Relaxed surfaces of Hf3Te (P4/nmm)

Miller indices refer to the conventional cell with roughly a = 3.6 Å, c = 14.1 Å. A slab's termination, or an adsorbate's site, needn't be the most stable one. Unless it was free, the lattice is the bulk crystal's, which may come from another functional.

A (001) slab (6 Hf and 2 Te atoms), relaxed in r2SCAN+rVV10:
8
Lattice="3.711 0 0 0 3.711 0 0 0 25.8258" pbc="T T F"
Te 2.783 2.783 7.493
Hf 0.928 0.928 8.82
Hf 2.783 2.783 10.571
Hf 0.928 0.928 12.169
Hf 2.783 2.783 13.657
Hf 0.928 0.928 15.255
Hf 2.783 2.783 17.006
Te 0.928 0.928 18.333
